Relaxed surfaces of MnCr3Fe4Si8Al8 (Cmm2)

Miller indices refer to the conventional cell with roughly a = 8.5 Å, b = 8.5 Å, c = 8.0 Å. A slab's termination, or an adsorbate's site, needn't be the most stable one. Unless it was free, the lattice is the bulk crystal's, which may come from another functional.

A (001) slab (16 Al, 6 Cr, 8 Fe, 2 Mn and 16 Si atoms, net moment 3.8 μB), relaxed in r2SCAN with the first 16 atoms held:
48
Lattice="6.0241 0 0 -0.0033 6.0241 0 0 0 28.6795" pbc="T T F"
Fe 1.503 1.504 12.115
Cr 4.52 1.503 12.14
Cr 1.501 4.521 12.14
Fe 4.517 4.52 12.115
Al 0 0 13.53
Al 3.012 0 13.521
Al -0.002 3.012 13.521
Al 3.01 3.012 13.553
Al 4.526 1.498 15.126
Al 1.495 4.527 15.126
Al 1.496 1.497 15.151
Al 4.525 4.527 15.151
Mn 0 0 16.541
Fe 3.012 0 16.547
Fe -0.002 3.012 16.547
Cr 3.01 3.012 16.513
Al 1.493 1.494 7.156
Al 4.53 1.493 7.177
Al 1.49 4.531 7.177
Al 4.528 4.53 7.156
Mn 0 0 8.524
Cr 3.01 3.012 8.476
Fe 3.012 0 8.596
Fe -0.002 3.012 8.596
Si 1.502 1.503 9.644
Si 4.519 4.521 9.644
Si 4.522 1.501 9.678
Si 1.499 4.523 9.678
Si 0 0 11.003
Si 3.012 0 11.021
Si -0.002 3.012 11.021
Si 3.01 3.012 11.001
Si 1.502 1.502 17.627
Si 4.523 1.501 17.645
Si 1.498 4.523 17.645
Si 4.519 4.522 17.627
Si 0 0 18.973
Si 3.012 0 19
Si -0.002 3.012 19
Si 3.01 3.012 18.967
Fe 1.504 1.504 20.064
Fe 4.517 4.52 20.064
Cr 4.519 1.504 20.173
Cr 1.501 4.52 20.173
Al 0 0 21.501
Al 3.012 0 21.514
Al -0.002 3.012 21.514
Al 3.01 3.012 21.494

A (100) slab (24 Al, 9 Cr, 12 Fe, 3 Mn and 24 Si atoms, net moment 4.3 μB), relaxed in r2SCAN with the first 24 atoms held:
72
Lattice="7.9864 0 0 0 8.5171 0 0 0 24.9442" pbc="T T F"
Si 0.663 0 11.401
Al 3.215 0 11.401
Cr 6.175 0 11.401
Fe 1.777 2.132 11.401
Al 4.813 2.142 11.401
Si 7.296 2.132 11.401
Si 0.662 4.259 11.401
Al 3.192 4.259 11.401
Mn 6.202 4.259 11.401
Fe 1.777 6.385 11.401
Al 4.813 6.375 11.401
Si 7.296 6.385 11.401
Cr 1.802 0 13.535
Al 4.788 0 13.543
Si 7.318 0 13.534
Si 0.682 2.129 13.531
Al 3.183 2.129 13.531
Fe 6.209 2.129 13.531
Cr 1.802 4.259 13.528
Al 4.788 4.259 13.519
Si 7.318 4.259 13.528
Si 0.682 6.388 13.531
Al 3.183 6.388 13.531
Fe 6.209 6.388 13.531
Al 4.721 2.112 7.041
Si 7.318 2.123 7.039
Al 3.206 4.259 7.04
Al 4.721 6.405 7.041
Si 7.318 6.394 7.039
Si 0.709 0 7.11
Al 3.199 0 7.057
Mn 6.149 0 7.075
Si 0.725 4.259 7.096
Cr 6.137 4.259 7.1
Fe 1.817 2.124 7.268
Fe 1.817 6.393 7.268
Cr 1.791 0 9.276
Al 4.776 0 9.268
Si 7.33 0 9.274
Si 0.653 2.128 9.253
Al 3.186 2.131 9.281
Fe 6.215 2.153 9.293
Cr 1.789 4.259 9.283
Al 4.77 4.259 9.288
Si 7.34 4.259 9.27
Si 0.653 6.389 9.253
Al 3.186 6.386 9.281
Fe 6.215 6.364 9.293
Mn 6.206 0 15.616
Al 4.803 2.121 15.649
Cr 6.182 4.259 15.629
Al 4.803 6.396 15.649
Si 0.66 0 15.678
Al 3.194 0 15.674
Fe 1.77 2.126 15.659
Si 7.322 2.139 15.672
Si 0.66 4.259 15.678
Al 3.215 4.259 15.67
Fe 1.77 6.391 15.659
Si 7.322 6.378 15.672
Fe 6.172 2.118 17.651
Fe 6.172 6.399 17.651
Cr 1.814 0 17.778
Si 7.283 0 17.801
Si 0.671 2.125 17.849
Cr 1.826 4.259 17.787
Si 7.284 4.259 17.797
Si 0.671 6.392 17.849
Al 4.776 0 17.862
Al 3.247 2.125 17.86
Al 4.768 4.259 17.868
Al 3.247 6.392 17.86

A (010) slab (24 Al, 9 Cr, 12 Fe, 3 Mn and 24 Si atoms, net moment 2.2 μB), relaxed in r2SCAN with the first 24 atoms held:
72
Lattice="7.9864 0 0 0 8.5217 0 0 0 24.9395" pbc="T T F"
Si 0.663 0 11.399
Al 3.215 0 11.399
Cr 6.175 0 11.399
Cr 1.802 2.134 11.399
Al 4.788 2.142 11.399
Si 7.318 2.134 11.399
Si 0.662 4.261 11.399
Al 3.192 4.261 11.399
Mn 6.202 4.261 11.399
Cr 1.802 6.388 11.399
Al 4.788 6.379 11.399
Si 7.318 6.388 11.399
Fe 1.777 0 13.53
Al 4.813 0 13.541
Si 7.296 0 13.53
Si 0.682 2.13 13.528
Al 3.183 2.13 13.528
Fe 6.209 2.13 13.528
Fe 1.777 4.261 13.525
Al 4.813 4.261 13.515
Si 7.296 4.261 13.525
Si 0.682 6.391 13.528
Al 3.183 6.391 13.528
Fe 6.209 6.391 13.528
Si 0.594 0 7.044
Al 4.748 2.087 7.035
Al 4.748 6.434 7.035
Al 3.288 0 7.076
Cr 1.847 2.124 7.107
Si 7.261 2.088 7.098
Si 0.631 4.261 7.116
Al 3.328 4.261 7.087
Cr 6.113 4.261 7.146
Cr 1.847 6.398 7.107
Si 7.261 6.433 7.098
Mn 6.134 0 7.205
Fe 1.752 0 9.244
Al 4.81 0 9.276
Si 7.312 0 9.251
Si 0.659 2.131 9.272
Al 3.199 2.123 9.284
Fe 6.222 2.169 9.301
Fe 1.764 4.261 9.255
Al 4.798 4.261 9.313
Si 7.323 4.261 9.267
Si 0.659 6.39 9.272
Al 3.199 6.399 9.284
Fe 6.222 6.353 9.301
Mn 6.197 0 15.617
Cr 1.797 2.127 15.644
Cr 6.175 4.261 15.629
Cr 1.797 6.395 15.644
Si 0.653 0 15.658
Al 3.2 0 15.661
Al 4.774 2.124 15.675
Si 7.334 2.14 15.682
Si 0.654 4.261 15.662
Al 3.222 4.261 15.655
Al 4.774 6.398 15.675
Si 7.334 6.382 15.682
Fe 1.801 0 17.676
Fe 6.183 2.116 17.698
Fe 1.816 4.261 17.682
Fe 6.183 6.406 17.698
Si 7.313 0 17.812
Si 0.696 2.127 17.841
Si 7.312 4.261 17.805
Si 0.696 6.395 17.841
Al 4.772 0 17.876
Al 3.201 2.124 17.902
Al 4.76 4.261 17.877
Al 3.201 6.398 17.902
